Relaxed structures from a DFT study of these cases:
- methoxo(methyl)bis(methylcyclopentadienyl)hafnium adsorbed on amorphous MoO3 with 4.1 OH per nm² (a model of molybdenum's native oxide)
- the reaction O-H* + Hf(MeCp)2Me(OMe) → O-Hf(MeCp)2Me* + MeOH (Hf(MeCp)2Me(OMe) = methoxo(methyl)bis(methylcyclopentadienyl)hafnium) on amorphous MoO3 with 4.1 OH per nm² (a model of molybdenum's native oxide)
- the reaction O-H* + Hf(MeCp)2Me(OMe) → O-Hf(MeCp)2(OMe)* + CH4 (Hf(MeCp)2Me(OMe) = methoxo(methyl)bis(methylcyclopentadienyl)hafnium) on amorphous MoO3 with 4.1 OH per nm² (a model of molybdenum's native oxide)
- the reaction Hf(MeCp)2Me(OMe) → Hf(MeCp)2(OMe)* + Me* (Hf(MeCp)2Me(OMe) = methoxo(methyl)bis(methylcyclopentadienyl)hafnium) on amorphous MoO3 with 4.1 OH per nm² (a model of molybdenum's native oxide)

They can include metastable forms and reference structures, such as a clean host or a free molecule. Learned potentials proposed many of the starting structures, and made any amorphous part.

A slab (C14H26HfMo24O76), relaxed in r2SCAN+rVV10 with the first 43 atoms held:
141
Lattice="13 0 0 -6.5 11.2583 0 0 0 35" pbc="T T F"
O -2.15 4.494 6
O -0.95 9.185 7.228
O 8.567 1.091 7.396
Mo -2.117 4.834 7.626
O -1.539 6.527 7.747
O 6.435 5.624 7.984
O 9.152 5.327 8.115
O -0.499 4.086 8.322
O 10.257 3.019 8.43
O 5.812 8.746 8.506
O 2.169 2.164 8.592
O 3.189 4.625 8.637
Mo -1.074 8.255 8.609
O 0.763 7.199 8.722
Mo 8.962 1.84 8.828
O 2.924 8.847 8.979
O 7.749 3.328 9.081
Mo 7.602 5.463 9.164
O -2.623 8.65 9.317
O 4.824 2.537 9.488
Mo 2.947 3.269 9.6
O 0.022 9.267 9.84
O 9.829 0.616 9.915
O -0.38 1.605 9.936
O 7.693 7.056 9.885
Mo 1.635 8.255 9.87
Mo -0.29 3.282 9.985
O -5.095 9.765 10.029
O 7.378 1.193 10.089
Mo 6.277 8.704 10.109
O -2.503 11.09 10.23
Mo 6.331 2.698 10.397
O 1.331 3.843 10.587
O 6.424 4.612 10.554
O -1.199 6.78 10.633
O 5.244 7.024 10.683
O 5.21 9.742 10.908
Mo -3.538 9.984 10.949
O 9.081 5.018 10.977
O -1.529 3.874 11.064
O 2.178 7.141 11.236
O 3.85 4.557 11.278
O 2.118 9.838 11.312
O 3.033 2.052 11.458
Mo 9.038 0.248 11.623
O 9.094 2.448 11.708
Mo 4.909 5.763 11.884
O -2.718 8.584 11.973
O 5.985 2.455 12.059
Mo 9.678 4.043 12.278
Mo -1.51 7.234 12.261
O 7.073 8.217 12.329
O -4.093 10.902 12.34
O 10.34 0.187 12.661
O 7.558 0.517 12.849
O 0.163 7.743 12.764
O -2.138 5.744 12.935
O 0.858 2.058 13.032
Mo 2.759 1.687 13.146
O 6.122 5.133 13.109
O 3.915 6.67 13.07
Mo 1.945 7.069 13.211
O 4.597 0.712 13.549
O 11.112 3.119 13.516
O 8.608 4.391 13.614
O 1.481 5.581 13.843
O 3.365 3.067 13.888
Mo 6.293 1.17 13.971
Mo 7.05 8.358 14.063
Mo -0.515 2.274 14.255
O -1.869 7.986 14.437
O 2.207 8.189 14.482
O 6.555 2.862 14.626
O -4.528 9.175 14.618
O 5.639 9.243 14.636
H -2.217 10.66 14.795
O 2.204 0.725 14.876
O 11.957 0.735 14.893
Mo 6.751 4.743 14.903
O 7.193 6.712 14.864
H 2.854 9.506 15.024
O 6.582 0.246 15.339
O 3.325 10.327 15.36
O 0.069 3.218 15.55
O -2.419 10.339 15.695
O 5.348 4.953 15.777
H 8.56 6.806 15.92
H -0.765 4.602 15.99
Mo -2.436 8.347 16.038
O 8.027 4.604 16.213
O -1.473 5.258 16.211
O -3.548 6.737 16.327
Mo 4.897 10.418 16.268
Mo -4.343 10.944 16.366
O 10.194 2.906 16.554
O -6.112 10.642 16.571
Mo 9.905 4.578 16.808
H 10.707 1.405 17.13
O -1.156 8.097 17.082
O -3.849 9.224 17.169
O 4.854 9.064 17.261
O 10.966 0.5 17.447
O 2.528 0.741 17.62
H 6.627 7.434 17.844
H -4.466 8.657 18.224
O 9.831 4.786 18.484
H 7.798 6.24 18.497
C 7.21 7.131 18.714
O 8.08 8.209 19.093
H -5.919 11.106 19.189
H -2.687 10.664 19.283
H -1.725 6.751 19.421
H 6.525 6.93 19.536
H 5.242 9.081 19.609
H -1.791 9.172 19.58
C -2.418 9.934 20.051
C -5.747 10.923 20.24
C -1.435 6.761 20.472
H 8.788 5.835 20.597
H -0.61 7.462 20.593
H 2.554 0.891 20.659
H -1.068 5.759 20.707
C 5.221 9.362 20.661
H 4.352 10.012 20.796
H -1.789 10.46 20.778
Hf -4.248 9.019 20.92
C 1.793 0.218 21.018
C 6.463 10.083 21.068
C 9.124 6.556 21.328
H 5.054 8.466 21.264
C -2.575 7.108 21.369
C -4.824 10.96 22.329
C 8.361 7.1 22.391
C 7.041 10.107 22.358
C -2.541 8.005 22.468
H 7.336 6.857 22.632
H -1.686 8.598 22.756
C -3.8 7.99 23.109
H 6.671 9.566 23.216
H -4.172 11.182 23.161
H -4.073 8.556 23.985

A slab (C14H26HfMo24O76), relaxed in r2SCAN+rVV10 with the first 43 atoms held:
141
Lattice="13 0 0 -6.5 11.2583 0 0 0 35" pbc="T T F"
O -2.15 4.494 6
O -0.95 9.185 7.228
O 8.567 1.091 7.396
Mo -2.117 4.834 7.626
O -1.539 6.527 7.747
O 6.435 5.624 7.984
O 9.152 5.327 8.115
O -0.499 4.086 8.322
O 10.257 3.019 8.43
O 5.812 8.746 8.506
O 2.169 2.164 8.592
O 3.189 4.625 8.637
Mo -1.074 8.255 8.609
O 0.763 7.199 8.722
Mo 8.962 1.84 8.828
O 2.924 8.847 8.979
O 7.749 3.328 9.081
Mo 7.602 5.463 9.164
O -2.623 8.65 9.317
O 4.824 2.537 9.488
Mo 2.947 3.269 9.6
O 0.022 9.267 9.84
O 9.829 0.616 9.915
O -0.38 1.605 9.936
O 7.693 7.056 9.885
Mo 1.635 8.255 9.87
Mo -0.29 3.282 9.985
O -5.095 9.765 10.029
O 7.378 1.193 10.089
Mo 6.277 8.704 10.109
O -2.503 11.09 10.23
Mo 6.331 2.698 10.397
O 1.331 3.843 10.587
O 6.424 4.612 10.554
O -1.199 6.78 10.633
O 5.244 7.024 10.683
O 5.21 9.742 10.908
Mo -3.538 9.984 10.949
O 9.081 5.018 10.977
O -1.529 3.874 11.064
O 2.178 7.141 11.236
O 3.85 4.557 11.278
O 2.118 9.838 11.312
O 3.059 2.065 11.458
Mo 9.022 0.258 11.632
O 9.07 2.454 11.699
Mo 4.924 5.75 11.892
O 5.949 2.418 12.045
O -2.717 8.629 11.96
Mo 9.695 4.034 12.254
Mo -1.504 7.249 12.26
O 7.156 8.265 12.352
O -4.12 10.946 12.372
O 10.356 0.228 12.634
O 0.16 7.711 12.773
O 7.556 0.517 12.869
O 0.766 1.911 12.869
O -2.163 5.784 12.945
Mo 2.672 1.529 13.051
O 3.911 6.676 13.078
O 6.026 5.089 13.198
Mo 1.98 7.077 13.216
O 11.091 3.129 13.513
O 4.461 0.747 13.625
O 8.568 4.409 13.566
O 1.504 5.599 13.878
Mo 6.263 1.153 13.988
O 3.072 3.016 14.034
Mo 7.073 8.353 14.092
Mo -0.514 2.233 14.173
O -1.878 8.144 14.399
O 2.189 8.231 14.465
O 6.68 2.79 14.603
O 5.627 9.207 14.632
Mo 6.989 4.698 14.843
O 7.253 6.704 14.842
O -4.533 9.177 14.772
O 1.986 0.724 14.886
O 11.975 0.736 14.913
H 2.769 9.633 14.905
H -2.326 10.865 14.961
O 3.252 10.471 15.163
O 0.24 3.217 15.339
O 6.457 0.22 15.373
C 3.333 3.4 15.362
H 3.395 4.487 15.399
H -0.602 4.789 15.636
H 4.292 2.97 15.667
O -2.558 10.48 15.836
O -1.334 5.381 15.906
H 8.686 6.821 15.88
H 2.54 3.037 16.014
Mo -2.434 8.467 16.003
O 8.499 4.5 16.098
Mo 4.752 10.42 16.201
O 5.951 4.748 16.269
O -3.466 6.893 16.371
Mo -4.526 11.016 16.399
O 6.77 10.524 16.639
O 10.698 2.878 16.662
Mo 10.215 4.539 16.748
H 7.388 2.245 16.97
O -1.119 8.26 17.008
H 10.833 1.457 17.139
O 4.486 9.033 17.101
H 6.237 7.361 17.166
H 2.422 5.876 17.291
O 10.87 0.469 17.398
H 4.823 1.549 17.403
O -3.855 9.328 17.383
O 2.261 0.906 17.592
H -4.52 8.75 17.778
C 6.846 2.362 17.896
H 1.651 4.394 17.898
C 5.491 2.004 18.119
O 3.687 4.479 18.142
C 2.443 5.124 18.088
C 6.22 6.94 18.159
Hf 5.606 4.525 18.345
O -2.839 4.923 18.4
H 8.303 6.156 18.457
C 7.298 6.298 18.823
H 4.113 7.274 18.761
H 2.223 5.631 19.034
C 5.089 6.884 18.998
C 7.362 2.902 19.089
H 8.36 3.287 19.238
H 3.02 2.327 19.519
C 5.161 2.298 19.463
C 3.861 2.04 20.147
C 6.315 2.876 20.052
C 6.823 5.867 20.08
C 5.447 6.202 20.191
H 3.754 0.975 20.365
H 7.41 5.36 20.83
H 3.801 2.584 21.091
H 6.39 3.186 21.084
H 3.559 5.644 21.061
C 4.56 5.95 21.367
H 4.97 5.175 22.016
H 4.453 6.859 21.966

A slab (C14H26HfMo24O76), relaxed in r2SCAN+rVV10 with the first 43 atoms held:
141
Lattice="13 0 0 -6.5 11.2583 0 0 0 35" pbc="T T F"
O -2.15 4.494 6
O -0.95 9.185 7.228
O 8.567 1.091 7.396
Mo -2.117 4.834 7.626
O -1.539 6.527 7.747
O 6.435 5.624 7.984
O 9.152 5.327 8.115
O -0.499 4.086 8.322
O 10.257 3.019 8.43
O 5.812 8.746 8.506
O 2.169 2.164 8.592
O 3.189 4.625 8.637
Mo -1.074 8.255 8.609
O 0.763 7.199 8.722
Mo 8.962 1.84 8.828
O 2.924 8.847 8.979
O 7.749 3.328 9.081
Mo 7.602 5.463 9.164
O -2.623 8.65 9.317
O 4.824 2.537 9.488
Mo 2.947 3.269 9.6
O 0.022 9.267 9.84
O 9.829 0.616 9.915
O -0.38 1.605 9.936
O 7.693 7.056 9.885
Mo 1.635 8.255 9.87
Mo -0.29 3.282 9.985
O -5.095 9.765 10.029
O 7.378 1.193 10.089
Mo 6.277 8.704 10.109
O -2.503 11.09 10.23
Mo 6.331 2.698 10.397
O 1.331 3.843 10.587
O 6.424 4.612 10.554
O -1.199 6.78 10.633
O 5.244 7.024 10.683
O 5.21 9.742 10.908
Mo -3.538 9.984 10.949
O 9.081 5.018 10.977
O -1.529 3.874 11.064
O 2.178 7.141 11.236
O 3.85 4.557 11.278
O 2.118 9.838 11.312
O 3.037 2.053 11.459
Mo 9.039 0.247 11.622
O 9.099 2.446 11.693
Mo 4.909 5.762 11.885
O -2.721 8.582 11.973
O 5.986 2.456 12.06
Mo 9.683 4.036 12.271
Mo -1.511 7.235 12.262
O 7.052 8.254 12.332
O -4.091 10.903 12.339
O 10.339 0.185 12.662
O 0.161 7.743 12.765
O 7.561 0.524 12.85
O -2.141 5.747 12.939
O 0.86 2.058 13.026
Mo 2.757 1.685 13.146
O 6.121 5.127 13.105
O 3.916 6.67 13.071
Mo 1.948 7.076 13.213
O 11.111 3.112 13.511
O 4.599 0.709 13.551
O 8.609 4.374 13.606
O 3.365 3.062 13.893
O 1.485 5.593 13.856
Mo 6.293 1.172 13.972
Mo 7.055 8.359 14.068
Mo -0.513 2.269 14.251
O -1.872 8.002 14.442
O 2.214 8.205 14.474
O 6.541 2.864 14.635
O -4.532 9.191 14.62
O 5.641 9.188 14.719
O 7.264 6.693 14.809
H -2.215 10.67 14.804
O 2.199 0.717 14.872
O 11.968 0.728 14.888
Mo 6.779 4.737 14.891
H 2.875 9.515 15.043
O 6.586 0.246 15.338
O 3.344 10.329 15.392
O 0.071 3.214 15.545
O -2.416 10.351 15.705
O 5.394 5 15.784
H 8.607 6.782 15.831
H -0.741 4.611 15.976
Mo -2.43 8.359 16.048
O 8.06 4.6 16.193
O -1.442 5.275 16.197
O -3.534 6.74 16.311
Mo 4.906 10.442 16.316
Mo -4.335 10.948 16.371
O 10.222 2.936 16.561
O -6.108 10.648 16.59
Mo 9.937 4.611 16.808
H 10.728 1.466 17.113
H 6.723 7.379 17.117
O -1.143 8.116 17.08
O -3.853 9.227 17.185
O 10.982 0.563 17.448
O 4.827 9.145 17.379
O 2.553 0.76 17.603
C 6.878 7.067 18.147
H -4.686 8.554 18.087
H 7.347 6.084 18.176
O 9.866 4.833 18.483
H 5.909 7.052 18.636
O 7.719 8.035 18.799
H -5.931 10.82 19.061
H -2.352 9.126 19.63
H -3.435 11.196 19.945
H -2.315 7.396 19.965
H 8.198 5.31 20.148
H 4.839 9.596 20.122
C -5.588 10.691 20.077
C -2.595 8.368 20.381
C -4.276 10.89 20.546
H 5.819 6.407 20.844
Hf -4.774 8.436 20.805
C 7.997 5.929 21.011
H -2.293 5.423 21.086
C 5.121 10.024 21.086
H -1.939 8.557 21.237
C 6.592 10.278 21.162
H 4.569 10.962 21.188
C 6.754 6.509 21.374
H 4.779 9.355 21.877
C -4.262 10.6 21.932
C 8.964 6.285 21.978
C -2.648 5.75 22.062
C -5.578 10.248 22.314
H -1.949 6.487 22.457
C 6.95 7.241 22.561
H -3.4 10.646 22.58
H -2.633 4.884 22.729
C 8.319 7.134 22.917
H 6.193 7.793 23.094
H 7.103 9.992 23.312
H -4.213 7.585 23.781

A slab (C14H26HfMo24O76), relaxed in r2SCAN+rVV10 with the first 43 atoms held:
141
Lattice="13 0 0 -6.5 11.2583 0 0 0 35" pbc="T T F"
O -2.15 4.494 6
O -0.95 9.185 7.228
O 8.567 1.091 7.396
Mo -2.117 4.834 7.626
O -1.539 6.527 7.747
O 6.435 5.624 7.984
O 9.152 5.327 8.115
O -0.499 4.086 8.322
O 10.257 3.019 8.43
O 5.812 8.746 8.506
O 2.169 2.164 8.592
O 3.189 4.625 8.637
Mo -1.074 8.255 8.609
O 0.763 7.199 8.722
Mo 8.962 1.84 8.828
O 2.924 8.847 8.979
O 7.749 3.328 9.081
Mo 7.602 5.463 9.164
O -2.623 8.65 9.317
O 4.824 2.537 9.488
Mo 2.947 3.269 9.6
O 0.022 9.267 9.84
O 9.829 0.616 9.915
O -0.38 1.605 9.936
O 7.693 7.056 9.885
Mo 1.635 8.255 9.87
Mo -0.29 3.282 9.985
O -5.095 9.765 10.029
O 7.378 1.193 10.089
Mo 6.277 8.704 10.109
O -2.503 11.09 10.23
Mo 6.331 2.698 10.397
O 1.331 3.843 10.587
O 6.424 4.612 10.554
O -1.199 6.78 10.633
O 5.244 7.024 10.683
O 5.21 9.742 10.908
Mo -3.538 9.984 10.949
O 9.081 5.018 10.977
O -1.529 3.874 11.064
O 2.178 7.141 11.236
O 3.85 4.557 11.278
O 2.118 9.838 11.312
O 3.032 2.081 11.471
Mo 9.027 0.256 11.627
O 9.076 2.456 11.672
Mo 4.904 5.762 11.905
O -2.72 8.609 11.971
O 5.999 2.414 12.053
Mo 9.688 4.027 12.254
Mo -1.511 7.242 12.26
O 7.174 8.261 12.344
O -4.107 10.932 12.359
O 10.363 0.232 12.627
O 0.151 7.772 12.741
O 7.596 0.539 12.913
O 0.7 1.88 12.875
O -2.145 5.757 12.936
Mo 2.67 1.551 13.072
O 3.877 6.675 13.082
O 6.012 5.11 13.203
Mo 1.949 7.112 13.216
O 11.047 3.107 13.506
O 8.542 4.401 13.549
O 4.433 1.11 13.65
O 1.426 5.662 13.896
Mo 6.261 1.182 13.979
O 2.81 3.15 13.992
Mo 7.121 8.351 14.083
Mo -0.543 2.217 14.167
O -1.865 8.038 14.436
O 2.178 8.269 14.46
O 6.602 2.83 14.611
O 5.669 9.181 14.631
O -4.482 9.18 14.741
O 7.29 6.696 14.842
O 2.037 0.696 14.899
O 11.995 0.697 14.918
Mo 6.989 4.703 14.865
H 2.789 9.631 14.921
O 3.282 10.465 15.181
O 0.236 3.211 15.311
C 3.266 3.514 15.272
H 3.291 4.602 15.337
O 6.284 0.203 15.381
H 4.269 3.111 15.431
H -0.581 4.731 15.665
H -1.633 10.864 15.805
H 8.703 6.757 15.912
H 2.589 3.118 16.032
O -1.305 5.33 15.951
Mo -2.392 8.373 16.049
O -2.475 10.36 15.958
O 8.491 4.45 16.081
Mo 4.797 10.419 16.196
O 5.95 4.803 16.281
O -3.447 6.796 16.401
Mo -4.46 10.962 16.388
O 10.698 2.828 16.582
O 6.827 10.52 16.637
Mo 10.22 4.487 16.735
H 7.261 2.267 16.972
O -1.063 8.148 17.031
H 10.87 1.424 17.136
O 4.554 9.018 17.084
H 6.322 7.406 17.211
O -3.907 9.192 17.349
O 10.921 0.448 17.423
H 4.64 1.734 17.351
H 2.571 6.236 17.352
O 2.369 0.82 17.6
H 1.662 4.743 17.67
H -4.616 8.612 17.654
C 6.712 2.39 17.893
C 2.466 5.387 18.037
C 5.334 2.107 18.089
O 3.661 4.657 18.128
C 6.298 6.978 18.202
Hf 5.573 4.598 18.356
O 10.158 4.795 18.402
H 8.347 6.097 18.477
H 4.213 7.401 18.826
C 7.35 6.276 18.85
H 2.175 5.772 19.02
C 7.239 2.875 19.103
C 5.173 6.965 19.05
H 8.256 3.201 19.27
C 5.002 2.389 19.435
H 2.866 2.548 19.467
C 3.68 2.197 20.099
C 6.179 2.889 20.051
C 6.864 5.853 20.105
C 5.507 6.251 20.231
H 3.505 1.136 20.291
H 7.431 5.308 20.843
H 3.643 2.725 21.053
H 6.257 3.175 21.089
H 3.597 5.781 21.103
C 4.615 6.027 21.409
H 4.986 5.22 22.041
H 4.56 6.93 22.023

A slab (C14H26HfMo24O76), relaxed in r2SCAN+rVV10 with the first 43 atoms held:
141
Lattice="13 0 0 -6.5 11.2583 0 0 0 35" pbc="T T F"
O -2.15 4.494 6
O -0.95 9.185 7.228
O 8.567 1.091 7.396
Mo -2.117 4.834 7.626
O -1.539 6.527 7.747
O 6.435 5.624 7.984
O 9.152 5.327 8.115
O -0.499 4.086 8.322
O 10.257 3.019 8.43
O 5.812 8.746 8.506
O 2.169 2.164 8.592
O 3.189 4.625 8.637
Mo -1.074 8.255 8.609
O 0.763 7.199 8.722
Mo 8.962 1.84 8.828
O 2.924 8.847 8.979
O 7.749 3.328 9.081
Mo 7.602 5.463 9.164
O -2.623 8.65 9.317
O 4.824 2.537 9.488
Mo 2.947 3.269 9.6
O 0.022 9.267 9.84
O 9.829 0.616 9.915
O -0.38 1.605 9.936
O 7.693 7.056 9.885
Mo 1.635 8.255 9.87
Mo -0.29 3.282 9.985
O -5.095 9.765 10.029
O 7.378 1.193 10.089
Mo 6.277 8.704 10.109
O -2.503 11.09 10.23
Mo 6.331 2.698 10.397
O 1.331 3.843 10.587
O 6.424 4.612 10.554
O -1.199 6.78 10.633
O 5.244 7.024 10.683
O 5.21 9.742 10.908
Mo -3.538 9.984 10.949
O 9.081 5.018 10.977
O -1.529 3.874 11.064
O 2.178 7.141 11.236
O 3.85 4.557 11.278
O 2.118 9.838 11.312
O 3.043 2.048 11.438
Mo 9.026 0.254 11.635
O 9.052 2.456 11.718
Mo 4.89 5.78 11.895
O -2.712 8.594 11.976
O 5.963 2.266 12.069
Mo 9.663 4.046 12.282
Mo -1.505 7.236 12.253
O -4.099 10.902 12.347
O 7.162 8.275 12.374
O 10.377 0.214 12.616
O 0.154 7.753 12.774
O -2.128 5.752 12.938
O 7.637 0.486 12.979
O 0.838 2.053 12.986
Mo 2.743 1.694 13.115
O 6.12 5.208 13.069
O 3.884 6.693 13.106
Mo 1.955 7.054 13.212
O 11.088 3.106 13.511
O 4.506 0.701 13.633
O 8.608 4.423 13.611
Mo 6.222 1.292 13.804
O 1.441 5.562 13.792
O 3.317 3.084 13.867
Mo 7.089 8.386 14.104
Mo -0.518 2.286 14.225
O -1.924 8.03 14.438
O 2.148 8.164 14.526
O 6.526 2.901 14.568
O 5.683 9.315 14.635
O -4.48 9.149 14.787
O 11.97 0.748 14.904
O 2.099 0.788 14.9
Mo 6.704 4.75 14.91
O 7.152 6.761 14.898
H 2.88 9.44 14.94
H -2.288 10.786 14.93
O 3.302 10.286 15.304
O 6.571 0.455 15.496
O 0.067 3.265 15.487
H 0.544 9.674 15.529
H -0.931 4.698 15.815
O 5.289 4.933 15.761
O -2.495 10.413 15.818
H 8.438 6.836 15.938
O -1.66 5.319 16.029
Mo -2.574 8.377 15.992
Mo 4.876 10.446 16.215
C 0.41 10.56 16.163
O 8.07 4.579 16.263
O -3.691 6.883 16.408
Mo -4.406 11.114 16.418
O 10.265 2.894 16.748
O -6.128 10.724 16.658
H 1.383 10.701 16.683
Mo 9.832 4.57 16.864
H -0.424 10.287 16.853
H 7.924 1.827 17.033
H 10.685 1.49 17.105
O -1.296 8.179 17.065
O 4.861 9.11 17.237
O 10.869 0.519 17.366
O -3.903 9.36 17.385
H 5.267 1.757 17.462
O 2.487 0.967 17.616
H 2.286 8.496 17.666
H -4.652 8.839 17.694
C 7.445 1.75 17.998
C 6.033 1.713 18.223
H 0.329 6.751 18.232
O 9.838 4.943 18.513
C 2.032 8.876 18.648
H 3.481 10.555 18.934
Hf 0.396 10.752 18.939
C 8.088 1.676 19.239
C 0.279 7.064 19.272
C 2.677 9.949 19.319
O -1.375 10.161 19.342
H 9.155 1.674 19.4
H -2.576 8.502 19.421
H -0.771 7.156 19.544
C 1.05 8.32 19.505
C 5.804 1.657 19.612
H 3.706 1.261 19.658
H 0.709 6.268 19.886
C -2.326 9.386 20.012
C 7.077 1.558 20.24
H -3.238 9.969 20.171
C 4.482 1.682 20.294
H 4.203 2.716 20.515
C 2.067 10.086 20.585
C 1.053 9.099 20.691
H -1.94 9.059 20.984
H 4.508 1.135 21.237
H 7.241 1.516 21.307
H 2.337 10.802 21.344
H 0.408 8.941 21.544

A slab (C14H26HfMo24O76), relaxed in r2SCAN+rVV10 with the first 43 atoms held:
141
Lattice="13 0 0 -6.5 11.2583 0 0 0 35" pbc="T T F"
O -2.15 4.494 6
O -0.95 9.185 7.228
O 8.567 1.091 7.396
Mo -2.117 4.834 7.626
O -1.539 6.527 7.747
O 6.435 5.624 7.984
O 9.152 5.327 8.115
O -0.499 4.086 8.322
O 10.257 3.019 8.43
O 5.812 8.746 8.506
O 2.169 2.164 8.592
O 3.189 4.625 8.637
Mo -1.074 8.255 8.609
O 0.763 7.199 8.722
Mo 8.962 1.84 8.828
O 2.924 8.847 8.979
O 7.749 3.328 9.081
Mo 7.602 5.463 9.164
O -2.623 8.65 9.317
O 4.824 2.537 9.488
Mo 2.947 3.269 9.6
O 0.022 9.267 9.84
O 9.829 0.616 9.915
O -0.38 1.605 9.936
O 7.693 7.056 9.885
Mo 1.635 8.255 9.87
Mo -0.29 3.282 9.985
O -5.095 9.765 10.029
O 7.378 1.193 10.089
Mo 6.277 8.704 10.109
O -2.503 11.09 10.23
Mo 6.331 2.698 10.397
O 1.331 3.843 10.587
O 6.424 4.612 10.554
O -1.199 6.78 10.633
O 5.244 7.024 10.683
O 5.21 9.742 10.908
Mo -3.538 9.984 10.949
O 9.081 5.018 10.977
O -1.529 3.874 11.064
O 2.178 7.141 11.236
O 3.85 4.557 11.278
O 2.118 9.838 11.312
O 3.048 2.057 11.46
Mo 9.019 0.251 11.621
O 9.067 2.455 11.71
Mo 4.91 5.761 11.885
O 5.958 2.428 12.049
O -2.711 8.591 11.975
Mo 9.678 4.041 12.274
Mo -1.504 7.237 12.258
O -4.087 10.898 12.349
O 7.116 8.254 12.37
O 10.326 0.205 12.655
O 7.533 0.494 12.845
O 0.162 7.738 12.774
O -2.13 5.752 12.938
O 0.844 2.016 12.99
Mo 2.755 1.689 13.135
O 6.132 5.145 13.089
O 3.913 6.668 13.084
Mo 1.958 7.064 13.217
O 11.102 3.095 13.495
O 4.54 0.74 13.632
O 8.622 4.415 13.612
O 1.483 5.579 13.848
O 3.288 3.087 13.903
Mo 6.285 1.155 13.987
Mo 7.043 8.37 14.103
Mo -0.516 2.257 14.224
O -1.895 8.032 14.448
O 2.197 8.188 14.49
O 6.631 2.825 14.583
O 5.616 9.252 14.631
O -4.541 9.157 14.758
O 11.964 0.73 14.905
O 2.106 0.757 14.91
Mo 6.772 4.738 14.883
O 7.147 6.721 14.891
H 2.799 9.539 14.988
H -2.265 10.747 14.957
O 3.266 10.378 15.286
O 6.567 0.215 15.352
O 0.087 3.237 15.478
O 5.348 4.853 15.744
H -0.806 4.709 15.848
O -2.505 10.383 15.835
H 8.516 6.854 15.941
O -1.548 5.322 16.048
Mo -2.466 8.37 16.038
O 8.067 4.598 16.211
Mo 4.81 10.442 16.243
H 4.589 2.255 16.43
O -3.606 6.833 16.386
Mo -4.445 11.027 16.404
H 2.392 4.086 16.467
O 10.267 2.915 16.61
H 3.587 6.483 16.619
O 6.829 10.61 16.617
Mo 9.907 4.588 16.8
H 10.679 1.453 17.13
O -1.173 8.117 17.056
O 4.715 9.072 17.207
H 6.144 2.484 17.261
C 2.268 4.808 17.26
C 2.909 6.061 17.346
O 10.888 0.513 17.415
C 5.087 2.223 17.413
O -3.856 9.293 17.374
O 2.369 0.863 17.631
H 5.034 1.197 17.791
H -4.521 8.759 17.821
H -0.36 3.561 18.061
H 6.856 5.058 18.135
O 4.477 3.102 18.288
C 1.44 4.645 18.41
H 5.432 7.33 18.382
H 1.002 2.544 18.495
O 9.893 4.861 18.459
C 2.464 6.697 18.538
C 0.528 3.504 18.698
H 2.751 7.683 18.867
C 6.315 5.385 19.011
C 5.57 6.573 19.138
Hf 3.899 4.696 19.182
C 1.59 5.812 19.201
H 7.102 2.806 19.612
H 0.192 3.522 19.735
H 1.094 5.989 20.143
C 6.227 4.658 20.228
C 5.002 6.59 20.443
C 6.905 3.367 20.526
H 2.269 2.94 20.637
H 4.379 7.369 20.854
H 7.868 3.546 21.014
C 3.037 3.645 20.968
C 5.399 5.409 21.103
H 6.307 2.742 21.191
H 3.812 3.054 21.468
H 2.585 4.292 21.726
H 5.125 5.12 22.106
